Relaxed point defects in IrMo2O6 (P42/mnm)

Each is one defect in a periodic cell, named by the atoms that it adds and removes. Nearby atoms may have rearranged, and its site needn't be the most stable one. Unless it was free, the lattice is the bulk crystal's, which may come from another functional.

One O vacancy (Ir8Mo16O47, net moment 7.9 μB), relaxed in r2SCAN:
71
Lattice="-9.5564 0 0 0 -9.5564 0 4.7782 4.7782 8.6323" pbc="T T T"
Ir -9.531 -9.531 0.035
Ir -4.765 -9.54 0.011
O -3.401 -8.182 0.016
O -6.135 -6.135 0.023
O -1.347 -6.119 0.013
Ir -9.54 -4.765 0.011
Ir -4.774 -4.774 0.005
O -8.182 -3.401 0.016
O -6.119 -1.347 0.013
O -1.35 -1.35 0.008
O -8.173 -8.173 0.077
Mo -2.372 -7.145 1.324
Mo -7.145 -2.372 1.324
Mo -2.398 -2.398 1.273
Mo -7.104 -7.104 1.387
O -5.777 -8.551 1.506
O -0.948 -8.545 1.535
O -8.551 -5.777 1.506
O -3.778 -5.763 1.482
O -5.763 -3.778 1.482
O -0.989 -3.766 1.473
O -3.766 -0.989 1.473
O -8.545 -0.948 1.535
O -1.396 -6.138 2.846
O -3.366 -3.366 2.848
O -6.138 -1.396 2.846
O -6.175 -6.175 2.865
O 1.409 -3.377 2.854
O -1.429 -1.429 2.861
O -3.377 1.409 2.854
Mo -4.756 -4.756 3.009
Mo 0.005 -4.746 3.017
Mo -4.746 0.005 3.017
Mo -0.092 -0.092 3.056
Ir 2.266 2.266 4.137
Ir -2.376 -7.142 4.328
O 0.985 -5.872 4.27
O -3.726 -5.772 4.325
O -5.772 -3.726 4.325
O -1.024 -3.745 4.337
Ir -7.142 -2.376 4.328
Ir -2.4 -2.4 4.349
O -3.745 -1.024 4.337
O 1.028 -1.043 4.327
O -5.872 0.985 4.27
O -1.043 1.028 4.327
Mo -4.79 -4.79 5.633
Mo 0.029 -4.78 5.623
Mo -4.78 0.029 5.623
Mo -0.008 -0.008 5.633
O 1.383 1.383 5.735
O -1.38 -6.163 5.805
O 1.429 -3.391 5.797
O -6.163 -1.38 5.805
O -1.39 -1.39 5.815
O -3.391 1.429 5.797
O -6.068 -6.068 5.91
O -3.379 -3.379 5.851
O -0.983 -3.767 7.161
O 3.816 -3.736 7.2
O -3.767 -0.983 7.161
O 0.999 -0.988 7.157
O -0.988 0.999 7.157
O 3.807 1.004 7.161
O -3.736 3.816 7.2
O 1.004 3.807 7.161
Mo 2.417 -2.383 7.338
Mo -2.383 2.417 7.338
Mo 2.411 2.411 7.289
Mo -2.397 -2.397 7.358
O 1.364 1.364 8.602
